Relaxed surfaces of Ti2N (P4/mmm)

Miller indices refer to the conventional cell with roughly a = 3.0 Å, c = 4.1 Å. A slab's termination, or an adsorbate's site, needn't be the most stable one. Unless it was free, the lattice is the bulk crystal's, which may come from another functional.

A (110) slab (8 N and 16 Ti atoms), relaxed in r2SCAN:
24
Lattice="4.0599 0 0 0 4.2623 0 0 0 29.618" pbc="T T F"
N 0 2.131 7.192
Ti 2.03 2.131 7.407
Ti 0 0 7.505
N 0 0 9.522
Ti 2.03 0 9.465
Ti 0 2.131 9.492
Ti 0 0 11.597
N 0 2.131 11.624
Ti 2.03 2.131 11.621
N 0 0 13.737
Ti 2.03 0 13.749
Ti 0 2.131 13.745
Ti 0 0 15.873
N 0 2.131 15.881
Ti 2.03 2.131 15.869
N 0 0 17.994
Ti 2.03 0 17.997
Ti 0 2.131 18.021
Ti 0 0 20.126
N 0 2.131 20.096
Ti 2.03 2.131 20.153
Ti 0 2.131 22.113
Ti 2.03 0 22.211
N 0 0 22.426

A (001) slab (4 N and 8 Ti atoms), relaxed in r2SCAN with the first 6 atoms held:
12
Lattice="3.0139 0 0 0 3.0139 0 0 0 28.9097" pbc="T T F"
Ti 1.507 1.507 11.41
Ti 0 0 13.44
N 1.507 1.507 13.44
Ti 1.507 1.507 15.47
Ti 0 0 17.5
N 1.507 1.507 17.5
Ti 1.507 1.507 7.431
Ti 0 0 9.37
N 1.507 1.507 9.387
Ti 1.507 1.507 19.522
Ti 0 0 21.431
N 1.507 1.507 21.623

A (104) slab (22 N and 44 Ti atoms), relaxed in r2SCAN:
66
Lattice="6.0278 0 0 0 12.7208 0 0 0 25.2809" pbc="T T F"
Ti 0 12.168 7.265
N 1.42 11.126 7.841
N 4.608 11.126 7.841
Ti 1.495 4.72 7.965
Ti 4.533 4.72 7.965
Ti 3.014 9.925 8.526
Ti 0 9.794 8.694
Ti 1.452 2.141 8.85
Ti 4.576 2.141 8.85
N 1.509 8.39 8.77
N 4.519 8.39 8.77
Ti 0 6.961 9.128
Ti 3.014 7.006 9.08
Ti 1.511 12.088 9.645
Ti 4.516 12.088 9.645
N 1.512 5.574 9.726
N 4.515 5.574 9.726
Ti 0 4.193 10.337
Ti 3.014 4.191 10.326
N 1.507 2.721 10.731
N 4.521 2.721 10.731
Ti 1.54 8.928 10.792
Ti 4.488 8.928 10.792
Ti 3.014 1.305 11.234
Ti 0 1.307 11.275
N 1.506 12.581 11.648
N 4.521 12.581 11.648
Ti 1.518 6.284 11.666
Ti 4.51 6.284 11.666
Ti 0 11.112 11.94
Ti 3.014 11.119 11.958
Ti 1.507 3.372 12.64
Ti 4.521 3.372 12.64
N 1.507 9.732 12.64
N 4.521 9.732 12.64
Ti 0 8.345 13.323
Ti 3.014 8.353 13.34
Ti 1.496 0.459 13.615
Ti 4.532 0.459 13.615
N 1.508 6.884 13.633
N 4.52 6.884 13.633
Ti 0 5.439 14.047
Ti 3.014 5.437 14.006
Ti 1.474 10.536 14.489
Ti 4.554 10.536 14.489
N 1.507 4.022 14.55
N 4.521 4.022 14.55
Ti 3.014 2.55 14.944
Ti 0 2.552 14.955
N 1.501 1.17 15.555
N 4.526 1.17 15.555
Ti 1.503 7.376 15.636
Ti 4.525 7.376 15.636
Ti 0 12.458 16.201
Ti 3.014 12.504 16.152
Ti 1.562 4.603 16.431
Ti 4.465 4.603 16.431
N 1.505 11.075 16.511
N 4.523 11.075 16.511
Ti 3.014 9.671 16.587
Ti 0 9.539 16.755
Ti 1.519 2.023 17.316
Ti 4.509 2.023 17.316
N 1.594 8.338 17.44
N 4.434 8.338 17.44
Ti 3.014 7.296 18.016

A (104) slab (11 N and 22 Ti atoms), relaxed in r2SCAN with the first 14 atoms held:
33
Lattice="3.0139 0 0 0 12.7208 0 0 0 26.2428" pbc="T T F"
Ti 1.507 0.515 11.198
N 1.507 6.876 11.198
Ti 0 5.448 11.679
N 1.507 4.02 12.159
Ti 1.507 10.38 12.159
Ti 0 2.591 12.64
N 1.507 1.163 13.121
Ti 1.507 7.524 13.121
Ti 0 12.456 13.602
Ti 1.507 4.667 14.083
N 1.507 11.028 14.083
Ti 0 9.6 14.564
Ti 1.507 1.811 15.045
N 1.507 8.172 15.045
Ti 1.507 11.774 7.452
Ti 1.507 9.116 8.374
Ti 0 1.059 8.71
Ti 1.507 6.21 9.344
N 1.507 12.522 9.283
Ti 0 11.131 9.813
Ti 1.507 3.381 10.257
N 1.507 9.7 10.256
Ti 0 8.279 10.694
Ti 0 6.678 15.545
N 1.507 5.385 16.08
Ti 1.507 11.556 16.224
Ti 0 3.898 16.321
N 1.507 2.628 17.009
Ti 1.507 8.763 16.957
Ti 0 1.253 17.359
N 1.507 10.303 18.014
N 1.507 0.11 18.211
Ti 0 11.471 18.542

A (103) slab (20 N and 40 Ti atoms), relaxed in r2SCAN:
60
Lattice="6.0278 0 0 0 9.9114 0 0 0 27.0456" pbc="T T F"
N 1.507 8.263 7.627
Ti 4.521 2.131 8.111
Ti 1.507 2.187 8.092
Ti 0.084 7.031 8.113
Ti 2.93 7.031 8.113
N 4.521 5.714 8.434
N 1.507 5.659 8.484
Ti 3.042 4.404 9.12
Ti 5.999 4.404 9.12
Ti 1.507 9.441 9.123
Ti 4.521 9.445 9.259
N 1.507 3.031 9.811
N 4.521 3.02 9.818
Ti 4.521 6.635 10.407
Ti 0.008 1.673 10.499
Ti 3.006 1.673 10.499
Ti 1.507 6.505 10.485
N 1.507 0.287 11.063
N 4.521 0.28 11.066
Ti 4.521 3.9 11.648
Ti 0.018 8.814 11.638
Ti 2.995 8.814 11.638
Ti 1.507 3.88 11.661
N 1.507 7.437 12.279
N 4.521 7.44 12.263
Ti 1.507 1.105 12.928
Ti 4.521 1.098 12.926
Ti 0.001 6.082 12.932
Ti 3.013 6.082 12.932
N 1.507 4.692 13.537
N 4.521 4.71 13.509
Ti 3.015 3.32 14.113
Ti 6.027 3.32 14.113
Ti 1.507 8.304 14.119
Ti 4.521 8.297 14.117
N 1.507 1.962 14.783
N 4.521 1.964 14.767
Ti 3.032 0.587 15.408
Ti 6.009 0.587 15.408
Ti 1.507 5.502 15.397
Ti 4.521 5.522 15.385
N 1.507 9.122 15.979
N 4.521 9.114 15.983
Ti 3.022 7.728 16.547
Ti 6.02 7.728 16.547
Ti 1.507 2.767 16.639
Ti 4.521 2.896 16.561
N 1.507 6.382 17.227
N 4.521 6.37 17.235
Ti 1.507 9.868 17.787
Ti 0.029 4.998 17.925
Ti 2.985 4.998 17.925
Ti 4.521 9.872 17.923
N 1.507 3.688 18.611
N 4.521 3.743 18.562
Ti 3.098 2.371 18.933
Ti 5.944 2.371 18.933
Ti 1.507 7.27 18.935
Ti 4.521 7.215 18.954
N 4.521 1.138 19.419

A (103) slab (10 N and 20 Ti atoms), relaxed in r2SCAN with the first 12 atoms held:
30
Lattice="3.0139 0 0 0 9.9114 0 0 0 26.4283" pbc="T T F"
Ti 0 1.663 11.054
Ti 1.507 6.619 11.054
N 1.507 0.288 11.671
Ti 1.507 3.869 12.288
Ti 0 8.825 12.288
N 1.507 7.45 12.906
Ti 1.507 1.12 13.523
Ti 0 6.075 13.523
N 1.507 4.701 14.14
Ti 0 3.326 14.757
Ti 1.507 8.282 14.757
N 1.507 1.951 15.375
Ti 1.507 4.832 7.477
Ti 0 9.802 7.62
N 1.507 8.473 7.843
Ti 0 7.136 8.476
Ti 1.507 2.268 8.605
N 1.507 5.773 9.179
Ti 1.507 9.338 9.822
Ti 0 4.45 9.895
N 1.507 3.024 10.432
Ti 0 0.6 15.982
Ti 1.507 5.58 15.976
N 1.507 9.129 16.608
Ti 1.507 2.75 17.272
Ti 0 7.771 17.334
N 1.507 6.492 17.893
Ti 1.507 0.095 18.338
Ti 0 5.071 18.478
N 1.507 3.907 18.78

A (101) slab (14 N and 28 Ti atoms), relaxed in r2SCAN:
42
Lattice="5.0563 0 0 0 6.0278 0 0 0 31.6398" pbc="T T F"
N 4.053 4.521 7.648
Ti 0.791 1.507 8.54
Ti 0.7 4.521 8.46
Ti 3.161 3.077 8.598
Ti 3.161 5.964 8.598
N 2.317 1.507 9.753
N 2.329 4.521 9.793
Ti 4.019 1.507 10.91
Ti 1.46 0.003 10.984
Ti 1.46 3.011 10.984
Ti 3.968 4.521 11.044
N 0.545 1.507 12.183
N 0.568 4.521 12.194
Ti 4.732 0.002 13.406
Ti 2.188 1.507 13.398
Ti 4.732 3.012 13.406
Ti 2.206 4.521 13.396
N 3.817 1.507 14.598
N 3.831 4.521 14.622
Ti 2.927 0 15.82
Ti 0.398 1.507 15.81
Ti 2.927 3.014 15.82
Ti 0.399 4.521 15.83
N 2.022 1.507 17.018
N 2.036 4.521 17.042
Ti 3.648 1.507 18.244
Ti 1.122 3.016 18.234
Ti 3.666 4.521 18.242
Ti 1.122 6.026 18.234
N 0.229 1.507 19.445
N 0.253 4.521 19.457
Ti 1.885 1.507 20.596
Ti 4.394 3.017 20.656
Ti 1.834 4.521 20.729
Ti 4.394 6.025 20.656
N 3.525 1.507 21.846
N 3.537 4.521 21.886
Ti 2.693 0.063 23.042
Ti 2.693 2.95 23.042
Ti 0.007 4.521 23.099
Ti 0.097 1.507 23.179
N 1.8 1.507 23.992

A (212) slab (20 N and 40 Ti atoms), relaxed in r2SCAN:
60
Lattice="7.2675 0 0 2.7315 9.0383 0 0 0 25.9287" pbc="T T F"
Ti 7.461 4.904 7.518
N 6.129 0.538 7.593
Ti 4.916 6.785 8.02
Ti 7.151 2.064 8.104
N 1.299 3.645 8.423
Ti 5.107 3.846 8.433
Ti 9.655 8.074 8.426
N 6.162 8.142 8.544
Ti 4.644 0.677 8.891
Ti 2.453 5.304 9.168
Ti 2.448 2.481 9.53
N 5.976 2.443 9.62
Ti 7.337 6.842 9.566
N 3.714 6.96 9.569
Ti 4.91 8.62 10.127
Ti 7.343 3.982 10.268
N 3.503 1.141 10.646
Ti 4.889 5.646 10.686
Ti 7.094 1.142 10.766
N 8.512 5.664 10.774
Ti 4.754 2.782 11.252
Ti 2.511 7.289 11.282
N 3.731 8.937 11.838
Ti 7.36 8.936 11.841
Ti 2.402 4.387 11.855
N 6.009 4.408 11.866
Ti 2.238 1.544 12.367
Ti 7.294 6.004 12.418
Ti 4.915 7.678 12.922
N 3.532 3.131 12.967
Ti 7.12 3.128 13.006
N 8.504 7.675 12.962
Ti 4.742 4.802 13.51
Ti 7.066 0.223 13.562
N 1.037 1.869 14.09
Ti 4.676 1.87 14.087
Ti 2.365 6.418 14.073
N 6.026 6.398 14.063
Ti 2.257 3.517 14.647
Ti 7.281 8.024 14.677
Ti 2.21 0.625 15.163
N 3.524 5.141 15.155
Ti 7.146 5.16 15.242
N 5.8 0.626 15.283
Ti 4.693 6.824 15.661
Ti 7.126 2.185 15.802
N 6.06 8.363 16.309
N 8.321 3.846 16.359
Ti 4.699 3.963 16.362
Ti 9.587 8.325 16.398
Ti 2.315 5.501 16.76
Ti 4.66 1.09 17.038
N 5.873 2.664 17.385
Ti 2.381 2.731 17.503
Ti 6.928 6.96 17.495
N 3.469 7.161 17.505
Ti 4.884 8.742 17.824
Ti 7.119 4.021 17.909
N 3.175 1.23 18.336
Ti 4.575 5.901 18.41

A (213) slab (22 N and 44 Ti atoms), relaxed in r2SCAN with the first 26 atoms held:
66
Lattice="5.8864 0 0 -2.8001 13.1205 0 0 0 25.205" pbc="T T F"
N 2.8 1.418 10.692
N -1.543 7.979 10.692
Ti -0.143 3.495 11.17
Ti 2.8 3.495 11.17
Ti -1.543 10.055 11.17
Ti 1.4 10.055 11.17
N 2.8 5.572 11.647
N -1.543 12.132 11.647
Ti 1.257 1.089 12.125
Ti 4.2 1.089 12.125
Ti -0.143 7.649 12.125
Ti 2.8 7.649 12.125
N 1.257 3.166 12.602
N 2.8 9.726 12.602
Ti 1.257 5.243 13.08
Ti 4.2 5.243 13.08
Ti -0.143 11.803 13.08
Ti 2.8 11.803 13.08
N 5.6 0.76 13.557
N 1.257 7.32 13.557
Ti -0.286 2.837 14.035
Ti 2.657 2.837 14.035
Ti -1.686 9.397 14.035
Ti 1.257 9.397 14.035
N -0.286 4.914 14.512
N 1.257 11.474 14.512
Ti -1.241 6.598 7.488
Ti 5.856 0.101 7.738
N -0.098 2.052 7.915
Ti 1.031 11.02 8.221
Ti -0.212 4.067 8.31
Ti 3.017 4.335 8.372
N 1.95 9.363 8.459
Ti -2.133 10.438 8.568
N 0.094 6.238 8.71
N 1.364 12.929 8.697
Ti 4.21 1.766 9.219
Ti 1.342 1.966 9.298
Ti 2.983 7.974 9.25
Ti -0.004 8.354 9.283
N -0.272 10.458 9.574
N 4.309 3.844 9.767
Ti 1.431 5.812 10.146
Ti -0.191 12.538 10.118
Ti 4.423 5.887 10.293
Ti 2.807 12.441 10.275
Ti 3.977 0.445 14.911
Ti 2.793 7.011 14.93
Ti 1.083 0.52 15.059
Ti -0.095 6.915 15.087
N 4.092 2.488 15.438
N -0.014 8.995 15.631
Ti 1.172 4.366 15.907
Ti -0.282 11.098 15.922
Ti 4.191 4.566 15.986
Ti 2.617 11.478 15.955
N 2.42 0.094 16.495
N 4.236 6.523 16.508
Ti 1.847 9.015 16.637
N 3.65 10.089 16.746
Ti 5.383 1.997 16.833
Ti 2.726 2.265 16.895
Ti -1.317 8.433 16.984
N 2.612 4.28 17.29
Ti 2.544 6.231 17.467
Ti 0.954 12.854 17.717

A (102) slab (18 N and 36 Ti atoms), relaxed in r2SCAN with the first 22 atoms held:
54
Lattice="3.0139 0 0 0 14.5351 0 0 0 29.853" pbc="T T F"
Ti 1.507 2.152 12.401
N 1.507 5.786 12.401
Ti 1.507 9.42 12.401
N 1.507 13.053 12.401
Ti 0 4.536 13.243
Ti 0 11.804 13.243
N 1.507 3.286 14.085
Ti 1.507 6.92 14.085
N 1.507 10.554 14.085
Ti 1.507 14.187 14.085
Ti 0 2.036 14.927
Ti 0 9.304 14.927
N 1.507 0.786 15.768
Ti 1.507 4.42 15.768
N 1.507 8.054 15.768
Ti 1.507 11.688 15.768
Ti 0 6.804 16.61
Ti 0 14.072 16.61
Ti 1.507 1.92 17.452
N 1.507 5.554 17.452
Ti 1.507 9.188 17.452
N 1.507 12.822 17.452
Ti 1.507 9.395 7.552
N 1.507 13.07 7.701
Ti 0 11.934 8.061
Ti 0 4.576 8.36
N 1.507 3.374 8.886
Ti 1.507 14.488 8.936
N 1.507 10.676 9.01
Ti 1.507 7.16 9.107
Ti 0 2.279 9.887
Ti 0 9.56 9.993
N 1.507 1.038 10.713
Ti 1.507 4.711 10.653
N 1.507 8.253 10.739
Ti 1.507 11.933 10.687
Ti 0 14.315 11.515
Ti 0 7.077 11.66
Ti 0 4.268 18.228
Ti 0 11.571 18.315
N 1.507 10.323 19.115
Ti 1.507 13.976 19.137
N 1.507 3.087 19.158
Ti 1.507 6.627 19.169
Ti 0 9.089 19.939
Ti 0 1.77 19.982
Ti 1.507 4.202 20.766
N 1.507 7.848 20.791
N 1.507 0.755 20.888
Ti 1.507 11.4 20.891
Ti 0 6.737 21.652
Ti 0 13.959 21.661
N 1.507 12.855 22.112
Ti 1.507 8.917 22.405

A (113) slab (20 N and 40 Ti atoms), relaxed in r2SCAN:
60
Lattice="4.2623 0 0 0 15.1471 0 0 0 26.1243" pbc="T T F"
Ti 0 14.26 7.489
Ti 0 1.85 7.818
N 2.131 2.048 7.938
N 0 9.591 8.01
Ti 2.131 9.54 8.162
Ti 2.131 12.719 8.567
Ti 0 4.819 8.672
Ti 2.131 0.321 8.991
N 0 0.341 9.077
N 2.131 7.895 9.083
Ti 0 8.069 9.323
Ti 0 10.977 9.437
Ti 2.131 3.253 9.549
N 0 6.083 10.111
Ti 2.131 6.117 10.173
N 2.131 13.733 10.248
Ti 0 13.752 10.256
Ti 0 1.5 10.759
Ti 2.131 8.906 10.905
N 0 11.901 11.32
Ti 2.131 11.871 11.262
Ti 0 4.35 11.373
N 2.131 4.325 11.35
Ti 2.131 14.811 11.936
Ti 0 7.178 11.96
Ti 0 10.064 12.346
N 0 2.536 12.495
Ti 2.131 2.586 12.499
N 2.131 10.129 12.488
Ti 2.131 5.481 13.052
Ti 0 12.974 13.072
Ti 0 0.722 13.625
N 2.131 0.772 13.629
N 0 8.326 13.637
Ti 2.131 8.391 13.779
Ti 0 3.644 14.189
Ti 2.131 11.277 14.165
N 2.131 6.554 14.805
N 0 14.13 14.774
Ti 2.131 14.106 14.752
Ti 0 6.585 14.862
Ti 0 9.549 15.219
Ti 2.131 1.808 15.366
N 0 4.723 15.876
Ti 2.131 4.704 15.869
Ti 0 12.338 15.951
N 2.131 12.372 16.013
Ti 0 0.056 16.576
Ti 2.131 7.478 16.688
Ti 2.131 10.387 16.802
N 2.131 2.967 17.047
N 0 10.561 17.041
Ti 0 2.987 17.134
Ti 2.131 13.637 17.452
Ti 0 5.736 17.557
Ti 0 8.916 17.962
N 2.131 8.864 18.115
N 0 1.26 18.186
Ti 2.131 1.458 18.307
Ti 2.131 4.195 18.635
